Relaxed crystal structures

Mg2TaN3 (Cmc21), relaxed in HSEsol:
{"group": "Cmc2_1", "cell": {"a": 10.093, "b": 5.927, "c": 5.19}, "sites": [["Mg", "8b", 0.1697, 0.3388, 0.99], ["Ta", "4a", 0, 0.1684, 0.4908], ["N", "8b", 0.1556, 0.3242, 0.3929], ["N", "4a", 0, 0.1493, 0.8696]]}

CaMg2WN4 (Pmn21), relaxed in r2SCAN:
{"group": "Pmn2_1", "cell": {"a": 7.197, "b": 5.845, "c": 5.335}, "sites": [["Mg", "4b", 0.2469, 0.3308, 0.985], ["Ca", "2a", 0.5, 0.8305, 0.9682], ["W", "2a", 0, 0.8134, -0.0058], ["N", "4b", 0.2122, 0.6686, 0.8732], ["N", "2a", 0, 0.1323, 0.9281], ["N", "2a", 0.5, 0.2155, 0.841]]}

LiYMgWN4 (Pc), relaxed in PBEsol:
{"group": "Pn", "cell": {"a": 7.64, "b": 6.189, "c": 4.519, "beta": 89.46}, "sites": [["Mg", "2a", 0.25, 0.3037, 0.995], ["Y", "2a", 0.7784, 0.3322, 0.9868], ["Li", "2a", 0.5486, 0.8639, -0.0015], ["W", "2a", 0.0053, 0.8277, 0.0388], ["N", "2a", 0.2088, 0.6537, 0.9802], ["N", "2a", 0.7859, 0.6987, 0.9718], ["N", "2a", 0.022, 0.1272, 0.9672], ["N", "2a", 0.5089, 0.1802, 0.9487]]}

NaMgScWN4 (Pc), relaxed in r2SCAN:
{"group": "Pn", "cell": {"a": 6.895, "b": 6.089, "c": 5.369, "beta": 90.38}, "sites": [["Sc", "2a", 0.25, 0.3262, 0.995], ["Na", "2a", 0.7546, 0.3311, 0.985], ["Mg", "2a", 0.4969, 0.8422, -0.0023], ["W", "2a", 0.002, 0.8353, 0.0047], ["N", "2a", 0.228, 0.6692, 0.9371], ["N", "2a", 0.771, 0.7103, 0.8835], ["N", "2a", 0.0258, 0.1211, 0.8863], ["N", "2a", 0.4793, 0.1541, 0.847]]}

Li2ThWN4 (Pc), relaxed in r2SCAN:
{"group": "Pn", "cell": {"a": 7.5, "b": 6.644, "c": 4.595, "beta": 89.67}, "sites": [["Li", "2a", 0.25, 0.2501, 0.997], ["Th", "2a", 0.7837, 0.3563, 0.9662], ["Li", "2a", 0.5609, 0.8859, -0.0024], ["W", "2a", -0.0058, 0.8363, 0.0259], ["N", "2a", 0.1962, 0.6642, 0.9624], ["N", "2a", 0.7776, 0.7089, 0.9528], ["N", "2a", 0.0075, 0.114, 0.9479], ["N", "2a", 0.5148, 0.177, 0.9257]]}

LiYMgWN4 (I-4), relaxed in r2SCAN:
{"group": "I-4", "cell": {"a": 5.274, "c": 7.262}, "sites": [["W", "2a", 0, 0, 0], ["Y", "2b", 0, 0, 0.5], ["Mg", "2c", 0, 0.5, 0.25], ["Li", "2d", 0, 0.5, 0.75], ["N", "8g", 0.2102, 0.2143, 0.137]]}

LiYMgWN4 (Pna21), relaxed in r2SCAN:
{"group": "Pna2_1", "cell": {"a": 12.086, "b": 7.583, "c": 4.826}, "sites": [["W", "4a", 0.0859, 0.2294, 0.02], ["Li", "4a", 0.0702, 0.7964, 0.0018], ["Y", "4a", 0.3453, 0.0046, 0.9731], ["Mg", "4a", 0.3376, 0.4847, 0.9907], ["N", "4a", 0.9351, 0.2353, 0.9274], ["N", "4a", 0.1613, 0.0214, 0.9264], ["N", "4a", 0.1607, 0.4454, 0.9534], ["N", "4a", 0.0892, 0.2273, 0.4006]]}

LiYMgWN4 (P21/c), relaxed in r2SCAN:
{"group": "P2_1/n", "cell": {"a": 7.735, "b": 12.18, "c": 4.642, "beta": 89.53}, "sites": [["W", "4e", 0.2289, 0.0866, 0.313], ["Li", "4e", 0.7993, 0.0702, 0.2319], ["Y", "4e", 0.0078, 0.3466, 0.2615], ["Mg", "4e", 0.484, 0.3373, 0.2706], ["N", "4e", 0.2342, 0.935, 0.2337], ["N", "4e", 0.0224, 0.1626, 0.2352], ["N", "4e", 0.4426, 0.1604, 0.2511], ["N", "4e", 0.2288, 0.0904, 0.7088]]}
